Relaxed structures from a DFT study of interstitial O in amorphous In-Ga-Zn oxide (In:Ga:Zn = 10:1:1)

They can include metastable forms and reference structures, such as a clean host or a free molecule. Learned potentials proposed many of the starting structures, and made any amorphous part.

A periodic cell (Ga6In60O106Zn6), relaxed in r2SCAN:
178
Lattice="13.3499 0 0 0 13.3499 0 0 0 13.3499" pbc="T T T"
O 11.04 8.421 0.018
O 3.609 3.497 0.133
O 7.337 3.611 0.121
O 9.442 5.814 0.424
O 11.682 11.098 0.423
In 10.636 12.978 0.411
In 7.611 1.476 0.627
Zn 0.678 0.569 0.659
O 0.413 4.068 0.676
O 6.224 9.701 0.692
In 4.041 1.45 0.915
In 2.245 5.04 0.965
O 0.745 9.163 0.994
In 12.21 2.731 1.07
O 4 12.571 1.061
O 1.407 12.212 1.239
In 12.727 7.503 1.365
O 5.658 5.411 1.457
Zn 13.342 10.942 1.548
In 10.335 9.584 1.6
O 4.175 7.921 1.715
In 5.7 11.6 1.699
O 8.632 10.552 1.837
O 7.189 13.122 1.849
O 5.432 2.395 2.22
Ga 9.607 6.179 2.186
O 1.194 6.701 2.191
In 2.335 8.607 2.23
O 13.21 1.328 2.336
In 6.929 4.137 2.375
O 10.234 13.199 2.395
O 9.097 7.924 2.458
In 7.249 8.993 2.503
O 7.984 2.293 2.639
O 10.98 3.376 2.573
O 11.441 6.232 2.587
O 2.837 1.53 2.679
O 3.17 4.939 2.889
O 11.9 8.997 2.906
In 2.807 12.513 2.995
In 4.769 6.425 3.084
In 8.62 12.071 3.194
O 2.87 10.356 3.322
O 12.84 11.778 3.319
O 8.612 5.133 3.354
In 6.392 0.984 3.538
O 6.576 10.719 3.464
In 11.882 0.26 3.615
O 4.881 12.776 3.575
In 4.041 3.141 3.659
O 0.631 3.932 3.714
O 6.468 7.447 3.659
In 9.559 2.693 3.909
In 12.076 4.612 3.906
In 1.226 1.955 3.983
O 5.612 4.605 4.13
In 1.646 5.826 4.126
Zn 11.59 7.475 4.211
O 2.998 7.676 4.161
In 11.836 10.517 4.548
O 9.83 10.928 4.546
In 8.059 6.754 4.837
O 7.617 13.049 4.794
O 10.386 1.006 4.909
Ga 3.271 9.363 4.863
O 2.112 13.306 4.869
O 13.001 6.238 4.973
O 5.335 1.961 5.069
O 13.04 1.188 5.213
In 5.836 11.742 5.197
O 2.772 2.65 5.348
O 10.879 3.749 5.415
O 10.105 6.76 5.425
O 8.139 2.74 5.511
O 7.9 8.69 5.662
O 11.991 8.766 5.753
O 4.715 9.996 5.827
In 6.289 3.642 5.876
Zn 3.825 0.977 5.962
O 2.135 5.458 6.098
O 2.13 10.008 6.164
In 8.959 0.484 6.331
O 7.43 5.42 6.42
In 8.964 10.413 6.356
O 12.71 11.344 6.365
In 0.699 12.94 6.354
O 4.56 12.677 6.583
In 11.86 2.174 6.706
In 9.247 4.04 6.731
Ga 10.759 7.749 6.816
In 0.317 9.428 6.843
In 6.25 8.899 6.88
In 0.253 5.766 6.982
O 6.983 10.927 6.987
In 2.922 3.81 7.087
O 4.676 7.537 7.087
O 9.87 12.079 7.325
O 4.992 4.245 7.446
In 3.515 11.076 7.431
O 13.103 3.75 7.478
O 9.92 2.112 7.58
O 7.499 0.435 7.75
O 1.029 7.63 7.733
O 9.934 9.096 7.716
O 12.743 0.531 7.813
O 3.766 1.904 7.945
In 5.92 6.079 7.965
O 11.862 6.795 7.959
O 1.884 12.338 8.1
O 9.408 5.009 8.476
In 2.995 7.75 8.485
In 11.555 11.711 8.497
O 7.146 8.037 8.647
O 12.979 9.902 8.722
In 6.696 12.166 8.717
O 7.235 3.042 8.788
O 2.148 4.749 8.784
O 2.89 9.792 9.109
In 3.209 0.241 9.211
In 5.21 2.906 9.23
O 4.676 11.862 9.183
In 8.569 1.454 9.27
In 0.499 3.64 9.467
Ga 13.296 0.735 9.594
In 10.836 5.857 9.61
O 4.373 6.712 9.64
In 9.037 9.146 9.586
In 13.069 7.914 9.675
Ga 8.224 4.384 9.786
O 6.727 5.404 9.793
O 1.624 1.539 9.878
In 1.083 10.941 9.942
O 7.78 10.832 10.014
O 10.177 0.347 10.114
O 12.894 12.377 10.085
O 12.414 2.253 10.156
O 12.705 5.369 10.214
O 10.541 10.697 10.153
O 7.248 0.16 10.43
O 1.651 7.351 10.357
O 10.931 7.853 10.462
O 4.476 1.199 10.593
In 6.393 7.33 10.552
Zn 9.151 12.167 10.616
In 2.932 5.588 10.718
O 9.066 2.976 10.781
O 4.37 3.916 10.914
In 4.111 10.555 10.874
O 9.327 5.532 11.095
O 2.526 11.98 11.088
O 5.54 9.098 11.279
O 0.103 9.501 11.3
O 1.48 4.066 11.362
O 8.191 8.337 11.388
Ga 5.782 0.171 11.524
In 10.889 1.79 11.472
In 2.834 2.466 11.612
In 11.498 10.016 11.903
O 5.576 11.759 12.032
In 7.137 10.249 12.105
In 13.05 4.886 12.24
In 9.707 7.244 12.269
O 5.808 6.525 12.357
In 1.489 8.185 12.359
O 3.14 9.453 12.529
O 9.237 10.491 12.599
O 9.132 11.981 12.603
O 11.318 3.639 12.655
In 9.221 4.039 12.68
O 2.862 6.404 12.785
O 13.228 6.842 12.815
In 5.395 4.568 12.899
O 2.328 0.993 12.996
O 5.791 1.235 13.005
Zn 2.642 12.238 13.012
O 12.228 0.924 13.127
In 4.71 8.124 13.117
O 9.522 1.434 13.173

A periodic cell (Ga6In60O106Zn6), relaxed in HSE06:
178
Lattice="13.3499 0 0 0 13.3499 0 0 0 13.3499" pbc="T T T"
O 11.023 8.429 0.005
O 3.616 3.491 0.13
O 7.337 3.614 0.11
O 9.45 5.82 0.404
O 11.678 11.098 0.411
In 10.632 12.982 0.402
In 7.615 1.486 0.636
Zn 0.685 0.576 0.671
O 0.406 4.064 0.677
O 6.225 9.726 0.7
In 4.05 1.452 0.923
In 2.238 5.023 0.966
O 0.752 9.152 1.012
In 12.199 2.732 1.067
O 4.011 12.569 1.083
O 1.41 12.216 1.259
In 12.733 7.505 1.383
O 5.668 5.403 1.452
In 10.332 9.585 1.59
Zn 13.339 10.942 1.557
O 4.149 7.898 1.688
In 5.715 11.62 1.725
O 8.654 10.566 1.885
O 7.199 13.136 1.872
O 5.437 2.39 2.228
Ga 9.597 6.199 2.165
O 1.188 6.7 2.212
In 2.334 8.593 2.246
O 13.21 1.343 2.328
In 6.932 4.14 2.376
O 9.087 7.941 2.403
O 10.252 13.186 2.38
In 7.257 9.014 2.5
O 7.982 2.311 2.643
O 10.987 3.361 2.585
O 11.43 6.235 2.582
O 2.844 1.546 2.682
O 3.172 4.939 2.879
O 11.881 9.003 2.907
In 2.819 12.506 3.004
In 4.78 6.43 3.058
In 8.645 12.096 3.21
O 8.593 5.173 3.334
O 2.872 10.345 3.328
O 12.806 11.773 3.333
In 6.398 0.989 3.548
O 6.561 10.716 3.467
In 11.887 0.272 3.596
O 6.479 7.453 3.631
O 4.888 12.785 3.589
In 4.044 3.144 3.651
O 0.627 3.93 3.73
In 9.559 2.683 3.911
In 12.077 4.613 3.89
In 1.23 1.955 3.978
O 5.603 4.616 4.113
In 1.651 5.812 4.123
Zn 11.584 7.479 4.211
O 3.019 7.672 4.158
In 11.825 10.524 4.57
O 9.828 10.939 4.58
In 8.044 6.762 4.842
O 7.624 13.05 4.802
O 2.08 13.306 4.845
O 10.352 0.982 4.869
Ga 3.291 9.357 4.864
O 12.996 6.234 4.961
O 5.352 1.988 5.06
O 13.016 1.206 5.176
In 5.846 11.74 5.198
O 2.783 2.651 5.345
O 10.879 3.755 5.403
O 10.091 6.815 5.423
O 8.138 2.795 5.496
O 7.878 8.683 5.688
O 12.013 8.779 5.763
O 4.724 9.998 5.838
In 6.29 3.678 5.852
Zn 3.858 0.993 5.966
O 2.115 5.437 6.092
O 2.152 9.987 6.172
In 9.015 0.44 6.347
In 0.697 12.963 6.349
O 7.415 5.444 6.423
In 8.945 10.399 6.361
O 12.737 11.341 6.389
O 4.561 12.671 6.56
In 11.891 2.22 6.695
In 9.258 4.018 6.732
Ga 10.77 7.769 6.821
In 0.348 9.412 6.836
In 6.245 8.911 6.907
In 0.243 5.779 6.962
O 6.986 10.932 6.999
In 2.932 3.81 7.08
O 4.684 7.553 7.129
O 9.913 12.035 7.327
O 4.998 4.24 7.436
In 3.515 11.087 7.424
O 13.059 3.812 7.505
O 9.941 2.094 7.551
O 1.045 7.615 7.726
O 9.936 9.109 7.73
O 7.564 0.404 7.757
O 12.883 0.683 7.762
O 3.777 1.903 7.951
In 5.902 6.074 7.962
O 11.861 6.803 7.961
O 1.907 12.344 8.084
O 9.419 4.976 8.471
In 2.99 7.76 8.511
In 11.553 11.545 8.483
O 7.141 8.082 8.674
O 12.998 9.854 8.714
In 6.694 12.174 8.727
O 7.213 3.03 8.837
O 2.162 4.68 8.798
O 2.886 9.797 9.109
In 3.207 0.248 9.203
In 5.191 2.902 9.237
O 4.672 11.864 9.168
In 8.563 1.457 9.282
In 0.48 3.636 9.473
Ga 13.304 0.732 9.562
In 10.834 5.842 9.601
O 4.348 6.7 9.648
In 8.998 9.143 9.585
In 13.058 7.896 9.679
Ga 8.219 4.387 9.783
O 6.747 5.442 9.764
O 1.633 1.509 9.909
In 1.085 10.926 9.944
O 7.79 10.85 10.015
O 12.889 12.352 9.961
O 10.15 0.374 10.15
O 12.428 2.23 10.175
O 12.682 5.34 10.232
O 10.542 10.653 10.182
O 7.213 0.174 10.408
O 1.623 7.327 10.354
O 10.944 7.818 10.458
O 4.458 1.196 10.599
In 6.378 7.336 10.553
Zn 9.173 12.162 10.62
In 2.92 5.564 10.716
O 9.072 2.989 10.781
O 4.369 3.908 10.918
In 4.105 10.555 10.867
O 9.324 5.533 11.082
O 2.509 11.943 11.106
O 5.544 9.109 11.278
O 0.099 9.493 11.296
O 1.467 4.049 11.362
O 8.19 8.334 11.387
Ga 5.772 0.176 11.523
In 10.888 1.804 11.48
In 2.825 2.459 11.613
In 11.505 9.995 11.922
O 5.564 11.757 12.002
In 7.123 10.26 12.099
In 13.052 4.888 12.249
O 5.76 6.528 12.343
In 9.708 7.242 12.251
In 1.48 8.155 12.355
O 3.135 9.403 12.491
O 9.195 10.528 12.614
O 9.14 11.986 12.604
O 11.312 3.642 12.662
In 9.216 4.049 12.669
O 2.811 6.361 12.774
O 13.213 6.838 12.839
In 5.386 4.573 12.906
O 2.345 0.997 13.009
O 5.802 1.207 13.024
Zn 2.645 12.251 13.028
O 12.217 0.926 13.135
In 4.716 8.147 13.115
O 9.516 1.439 13.183

A periodic cell (Ga6In60O106Zn6, charge -1, net moment 1 μB), relaxed in r2SCAN:
178
Lattice="13.3499 0 0 0 13.3499 0 0 0 13.3499" pbc="T T T"
O 11.003 8.487 0.005
O 3.587 3.531 0.148
O 7.301 3.693 0.104
In 10.365 12.866 0.243
O 11.627 11.099 0.318
O 9.452 5.87 0.407
Zn 0.597 0.513 0.606
In 7.568 1.554 0.61
O 0.33 4.111 0.71
O 6.202 9.79 0.723
In 4.01 1.489 0.929
In 12.149 2.675 0.984
In 2.2 5.055 0.977
O 0.75 9.162 0.981
O 3.986 12.597 1.082
O 1.422 12.198 1.196
O 5.65 5.492 1.443
In 12.728 7.498 1.372
Zn 13.322 10.958 1.413
O 8.655 10.564 1.635
O 4 7.982 1.703
In 10.368 9.592 1.664
In 5.717 11.675 1.715
O 7.205 13.172 1.818
O 5.422 2.424 2.234
Ga 9.596 6.202 2.175
O 13.209 1.347 2.277
O 1.16 6.696 2.258
O 10.191 13.199 2.253
In 6.885 4.181 2.372
O 10.959 3.386 2.49
O 9.102 7.945 2.522
In 2.179 8.653 2.455
In 7.277 9.035 2.461
O 7.971 2.35 2.615
O 11.416 6.227 2.621
O 2.868 1.512 2.714
O 3.172 4.935 2.874
O 11.884 8.895 2.861
In 2.836 12.497 3.009
In 4.729 6.495 3.05
O 12.789 11.798 3.142
In 8.656 12.054 3.127
O 8.575 5.182 3.331
O 6.747 10.79 3.449
In 11.84 0.245 3.487
In 6.429 1.02 3.537
O 2.921 10.353 3.526
O 6.434 7.533 3.619
O 4.939 12.771 3.568
In 4.048 3.162 3.693
O 0.71 3.902 3.721
In 12.155 4.561 3.783
In 9.564 2.73 3.869
In 1.23 1.904 3.963
O 5.606 4.649 4.133
In 1.685 5.813 4.162
O 3.154 7.58 4.223
Zn 11.614 7.407 4.262
O 0.715 9.213 4.364
In 12.048 10.428 4.436
O 9.97 10.885 4.388
O 10.364 1.005 4.78
In 7.987 6.772 4.8
O 7.699 13.095 4.755
O 2.133 13.262 4.868
O 13.003 6.18 4.971
Ga 3.411 9.239 4.996
O 13.011 1.135 5.131
O 5.391 1.996 5.089
In 5.952 11.772 5.191
O 10.991 3.729 5.324
O 2.782 2.602 5.357
O 8.218 2.983 5.477
O 9.983 6.496 5.636
O 8.006 8.689 5.652
O 11.793 8.704 5.751
O 4.877 10.03 5.796
In 6.323 3.703 5.903
Zn 3.893 0.988 6.004
O 2.135 5.43 6.13
In 9.1 10.425 6.231
In 9.077 0.493 6.31
O 12.836 11.249 6.289
In 0.698 12.944 6.333
O 7.328 5.546 6.446
O 2.446 9.59 6.545
In 9.386 4.363 6.553
In 0.39 9.275 6.622
O 4.667 12.689 6.572
In 11.882 2.19 6.654
Ga 10.662 7.7 6.871
In 6.373 8.95 6.901
In 0.219 5.713 6.979
O 7.133 10.974 6.952
In 2.888 3.758 7.099
O 4.751 7.628 7.065
O 10.015 12.059 7.223
O 9.945 2.162 7.495
O 13.136 3.719 7.475
O 4.947 4.231 7.452
In 3.619 11.107 7.455
O 7.577 0.483 7.666
O 12.819 0.598 7.74
O 0.999 7.542 7.729
O 9.955 9.147 7.741
O 3.747 1.858 7.961
In 5.804 6.085 7.984
O 11.827 6.758 7.965
O 1.932 12.311 8.045
In 2.991 7.882 8.381
In 11.609 11.455 8.406
O 9.418 5.016 8.455
O 13.066 9.819 8.587
O 7.196 8.2 8.729
In 6.715 12.264 8.66
O 7.165 3.111 8.778
O 2.162 4.657 8.823
In 8.569 1.552 9.196
In 5.163 2.889 9.25
O 2.962 9.84 9.21
O 4.709 11.925 9.179
In 3.138 0.234 9.278
Ga 13.225 0.703 9.548
In 0.482 3.586 9.489
In 10.824 5.856 9.639
O 4.339 6.804 9.589
In 13.091 7.889 9.617
In 8.956 9.251 9.565
Ga 8.172 4.449 9.721
O 6.736 5.553 9.782
O 1.548 1.523 9.894
In 1.139 10.916 9.859
O 12.886 12.303 9.944
O 7.787 10.977 9.974
O 10.113 0.406 10.098
O 12.357 2.221 10.123
O 12.691 5.321 10.208
O 10.555 10.652 10.186
O 7.099 0.357 10.301
O 1.648 7.366 10.346
O 11.014 7.844 10.491
O 4.376 1.274 10.633
In 6.373 7.47 10.571
Zn 9.223 12.195 10.638
O 9.043 3.066 10.732
In 2.904 5.628 10.671
O 4.373 3.991 10.924
In 4.156 10.627 10.89
O 2.528 12.054 11.043
O 9.259 5.626 11.075
O 0.177 9.518 11.244
O 1.449 4.073 11.38
O 5.645 9.253 11.354
Ga 5.749 0.277 11.505
In 10.837 1.82 11.457
O 8.273 8.594 11.5
In 2.808 2.512 11.644
In 11.6 9.96 11.86
O 5.545 11.885 12.057
In 13.033 4.918 12.244
In 9.705 7.308 12.249
In 7.233 10.511 12.172
O 5.763 6.653 12.36
In 1.527 8.193 12.366
O 3.146 9.515 12.478
O 8.94 11.763 12.492
O 11.275 3.666 12.61
In 9.176 4.107 12.636
O 2.808 6.373 12.764
O 13.204 6.879 12.814
In 5.338 4.676 12.883
O 2.286 1.025 13.016
O 5.746 1.316 13.006
Zn 2.655 12.286 12.983
O 12.116 0.858 13.092
O 9.447 1.465 13.116
In 4.733 8.29 13.179

A periodic cell (Ga6In60O106Zn6, charge -1, net moment 1 μB), relaxed in HSE06:
178
Lattice="13.3499 0 0 0 13.3499 0 0 0 13.3499" pbc="T T T"
O 3.6 3.523 0.144
O 7.32 3.695 0.102
O 11.63 11.1 0.298
In 10.35 12.855 0.253
O 9.469 5.886 0.381
Zn 0.598 0.521 0.621
In 7.579 1.569 0.635
O 0.33 4.088 0.709
O 6.212 9.826 0.718
In 4.024 1.496 0.946
In 12.134 2.671 1.003
In 2.195 5.025 0.979
O 0.758 9.147 0.982
O 3.998 12.603 1.094
O 1.419 12.198 1.193
O 5.657 5.468 1.441
In 12.742 7.493 1.387
Zn 13.322 10.954 1.425
O 3.988 7.939 1.645
In 10.378 9.596 1.626
O 8.689 10.592 1.689
In 5.728 11.705 1.744
O 7.215 13.192 1.846
Ga 9.595 6.231 2.15
O 13.21 1.353 2.284
O 5.437 2.426 2.251
O 1.162 6.695 2.269
O 10.202 13.187 2.252
In 6.894 4.186 2.387
In 2.209 8.643 2.421
In 7.293 9.077 2.442
O 10.966 3.353 2.536
O 9.098 7.973 2.473
O 7.978 2.375 2.647
O 11.413 6.219 2.622
O 2.882 1.562 2.718
O 3.171 4.933 2.867
O 11.871 8.9 2.851
In 4.727 6.498 3.015
In 2.842 12.476 2.996
O 12.715 11.779 3.137
In 8.674 12.079 3.161
O 8.544 5.26 3.312
O 2.978 10.341 3.446
O 6.738 10.804 3.446
In 11.844 0.258 3.484
In 6.436 1.024 3.55
O 6.418 7.57 3.555
O 4.941 12.792 3.576
In 4.051 3.164 3.695
O 0.714 3.888 3.753
In 12.162 4.544 3.793
In 9.571 2.697 3.918
In 1.235 1.883 3.978
O 5.594 4.674 4.121
In 1.69 5.803 4.153
Zn 11.643 7.415 4.248
O 3.159 7.598 4.197
O 0.677 9.216 4.368
O 9.94 10.894 4.449
In 12.001 10.44 4.457
O 10.309 0.943 4.748
O 1.981 13.228 4.747
In 7.936 6.824 4.761
O 7.688 13.091 4.776
O 13.004 6.171 4.967
Ga 3.409 9.274 4.952
O 12.962 1.173 5.131
O 5.452 2.05 5.095
In 5.946 11.771 5.187
O 10.993 3.741 5.344
O 2.822 2.573 5.385
O 8.255 3.138 5.491
O 9.952 6.546 5.637
O 7.948 8.697 5.66
O 11.798 8.705 5.756
O 4.868 10.034 5.796
In 6.343 3.776 5.884
Zn 4.029 1.074 6.095
O 2.129 5.406 6.116
In 9.13 0.399 6.35
In 9.057 10.395 6.255
O 12.824 11.251 6.301
In 0.678 12.952 6.318
O 7.292 5.641 6.431
In 9.398 4.559 6.465
O 2.407 9.69 6.453
O 4.629 12.687 6.524
In 0.395 9.285 6.618
In 11.883 2.222 6.691
Ga 10.685 7.713 6.88
In 6.334 8.961 6.921
In 0.233 5.719 6.967
O 7.109 10.971 6.968
In 2.916 3.769 7.099
O 4.715 7.652 7.121
O 10.019 11.983 7.261
In 3.596 11.122 7.429
O 9.984 1.994 7.506
O 13.097 3.767 7.513
O 4.97 4.237 7.45
O 7.602 0.444 7.676
O 12.93 0.69 7.728
O 1.021 7.55 7.708
O 9.922 9.117 7.754
O 3.788 1.87 7.999
In 5.775 6.099 7.994
O 11.84 6.75 7.957
O 1.941 12.332 8.036
O 9.472 4.935 8.433
In 2.98 7.864 8.44
In 11.602 11.376 8.421
O 13.072 9.793 8.584
O 7.155 8.24 8.744
In 6.712 12.265 8.681
O 7.163 3.087 8.826
O 2.174 4.609 8.831
O 4.699 11.913 9.147
In 8.585 1.533 9.193
O 2.949 9.837 9.183
In 3.145 0.23 9.285
In 5.175 2.89 9.278
Ga 13.248 0.692 9.539
In 0.478 3.567 9.496
In 10.847 5.822 9.621
O 4.325 6.769 9.613
In 13.09 7.885 9.612
In 8.913 9.261 9.562
Ga 8.192 4.434 9.696
O 6.787 5.585 9.738
O 1.568 1.501 9.918
In 1.143 10.91 9.853
O 12.891 12.284 9.884
O 7.79 10.988 9.983
O 10.099 0.403 10.149
O 12.38 2.187 10.159
O 12.68 5.266 10.233
O 10.557 10.607 10.2
O 7.081 0.363 10.295
O 1.63 7.333 10.331
O 11.064 7.789 10.482
O 4.37 1.269 10.649
In 6.379 7.46 10.58
O 9.064 3.066 10.731
In 2.894 5.591 10.68
Zn 9.239 12.176 10.666
O 4.388 3.984 10.936
In 4.154 10.617 10.868
O 9.278 5.622 11.047
O 2.529 12.027 11.041
O 0.188 9.508 11.234
O 5.656 9.256 11.345
O 1.448 4.043 11.38
Ga 5.751 0.283 11.516
In 10.839 1.816 11.478
O 8.278 8.569 11.479
In 2.812 2.498 11.652
In 11.624 9.953 11.864
O 5.531 11.881 12.017
In 9.733 7.304 12.21
In 7.219 10.525 12.158
In 13.037 4.9 12.257
O 5.733 6.65 12.352
In 1.521 8.152 12.357
O 3.151 9.451 12.421
O 8.937 11.724 12.51
O 11.264 3.658 12.637
In 9.176 4.127 12.614
O 2.748 6.32 12.749
O 13.195 6.859 12.837
In 5.341 4.673 12.893
O 2.303 1.029 13.032
O 5.764 1.292 13.034
Zn 2.661 12.314 12.984
O 12.102 0.865 13.117
O 9.43 1.422 13.116
In 4.759 8.318 13.164
O 10.998 8.497 13.325

A periodic cell (Ga6In60O106Zn6, charge -2), relaxed in r2SCAN:
178
Lattice="13.3499 0 0 0 13.3499 0 0 0 13.3499" pbc="T T T"
O 7.32 3.748 0.137
O 3.572 3.543 0.166
O 11.687 11.202 0.285
In 10.352 12.89 0.259
O 9.648 5.91 0.423
Zn 0.568 0.498 0.622
In 7.544 1.606 0.637
O 0.344 4.103 0.686
O 6.179 9.792 0.754
In 4.006 1.498 0.946
O 0.795 9.15 0.927
In 12.154 2.711 1.041
In 2.173 5.1 1
O 3.997 12.618 1.087
O 1.42 12.192 1.192
In 12.7 7.553 1.278
Zn 13.324 10.922 1.442
O 5.618 5.489 1.461
In 10.315 9.681 1.498
O 8.61 10.666 1.607
O 3.863 7.927 1.679
In 5.723 11.689 1.742
O 7.201 13.208 1.831
O 5.434 2.437 2.236
Ga 9.674 6.304 2.207
O 13.206 1.358 2.305
O 1.091 6.689 2.287
O 9.099 8.04 2.287
O 10.214 13.221 2.279
In 6.91 4.235 2.397
O 10.94 3.466 2.514
In 7.287 9.054 2.484
O 7.982 2.389 2.64
In 2.077 8.671 2.564
O 11.911 9.11 2.617
O 2.867 1.521 2.732
O 11.486 6.38 2.708
O 3.158 4.938 2.886
In 4.698 6.528 3.048
In 2.847 12.484 3.017
In 8.664 12.084 3.147
O 12.89 11.837 3.183
O 8.587 5.281 3.3
In 11.866 0.229 3.518
O 3.052 10.368 3.456
O 6.764 10.807 3.468
In 6.434 1.046 3.557
O 6.444 7.514 3.591
O 4.956 12.794 3.591
In 4.058 3.177 3.697
O 0.647 3.923 3.701
In 9.59 2.703 3.898
In 12.097 4.653 3.857
In 1.22 1.949 3.963
O 5.614 4.66 4.147
Zn 12.375 7.675 4.133
In 1.687 5.79 4.191
O 3.167 7.589 4.259
O 0.569 8.982 4.343
In 12.055 10.419 4.373
O 9.981 10.925 4.388
O 10.397 0.983 4.822
O 7.708 13.126 4.766
In 7.919 6.702 4.864
O 2.201 13.249 4.909
Ga 3.422 9.289 4.97
O 5.375 2.003 5.108
O 13.044 6.119 5.091
O 13.06 1.112 5.167
In 5.978 11.775 5.209
O 2.773 2.606 5.347
O 11.001 3.67 5.349
O 8.198 3.035 5.457
O 7.973 8.668 5.591
O 11.67 8.694 5.698
O 9.826 6.304 5.784
O 4.898 10.036 5.809
In 6.291 3.705 5.939
Zn 3.862 0.945 5.963
O 2.202 5.401 6.137
In 9.154 10.328 6.213
O 12.833 11.236 6.237
In 9.1 0.411 6.339
In 0.722 12.899 6.32
O 7.208 5.546 6.512
In 0.395 9.234 6.498
O 2.441 9.659 6.502
In 9.39 4.316 6.592
O 4.708 12.696 6.603
In 11.876 2.124 6.663
Ga 10.671 7.578 6.782
In 6.384 8.937 6.907
O 7.178 10.951 6.946
In 2.873 3.71 7.123
In 0.32 5.651 7.084
O 4.739 7.645 7.094
O 10.01 11.995 7.22
O 9.936 2.112 7.501
O 13.182 3.61 7.46
O 4.912 4.207 7.512
In 3.639 11.109 7.452
O 7.587 0.467 7.68
O 1.018 7.56 7.694
O 9.913 8.998 7.701
O 12.724 0.428 7.767
O 11.866 6.702 7.936
O 3.719 1.836 7.974
In 5.75 6.082 8.038
O 1.937 12.306 8.053
In 11.69 11.502 8.327
In 2.985 7.893 8.374
O 9.4 4.921 8.507
O 13.113 9.842 8.506
O 7.172 8.181 8.743
In 6.73 12.238 8.657
O 7.147 3.094 8.815
O 2.045 4.704 8.777
In 8.558 1.547 9.218
O 2.991 9.841 9.205
O 4.723 11.921 9.191
In 3.131 0.219 9.3
In 5.148 2.865 9.271
In 0.449 3.516 9.499
In 8.986 9.21 9.536
Ga 13.194 0.646 9.572
In 10.812 5.845 9.604
O 4.298 6.795 9.609
In 13.053 7.95 9.555
Ga 8.142 4.436 9.777
O 6.706 5.539 9.838
In 1.171 10.901 9.834
O 1.512 1.491 9.881
O 7.804 10.948 9.966
O 12.893 12.254 10.02
O 10.098 0.41 10.124
O 12.317 2.161 10.123
O 10.586 10.647 10.069
O 12.629 5.205 10.208
O 7.091 0.343 10.304
O 1.587 7.365 10.32
O 10.988 7.823 10.396
In 6.396 7.473 10.612
Zn 9.257 12.153 10.584
O 4.364 1.265 10.651
In 2.843 5.624 10.65
O 9.003 3.058 10.798
O 4.329 3.989 10.918
In 4.184 10.632 10.894
O 2.549 12.058 11.042
O 9.251 5.642 11.09
O 0.169 9.533 11.202
O 1.432 4.041 11.357
O 5.666 9.261 11.381
Ga 5.756 0.281 11.522
In 10.807 1.827 11.493
O 8.284 8.575 11.486
In 2.806 2.516 11.675
In 11.628 10.148 11.799
O 5.585 11.888 12.081
In 13.016 4.895 12.234
In 9.775 7.336 12.218
In 7.268 10.501 12.174
In 1.515 8.198 12.34
O 5.728 6.675 12.39
O 3.145 9.514 12.431
O 9.083 11.631 12.44
O 11.26 3.646 12.642
In 9.193 4.176 12.672
O 2.751 6.352 12.732
O 13.168 6.869 12.759
In 5.303 4.701 12.899
O 2.275 1.027 13.033
O 5.739 1.357 13
Zn 2.65 12.294 12.989
O 12.107 0.901 13.132
O 9.401 1.406 13.118
In 4.71 8.324 13.219
O 11.046 8.609 13.215
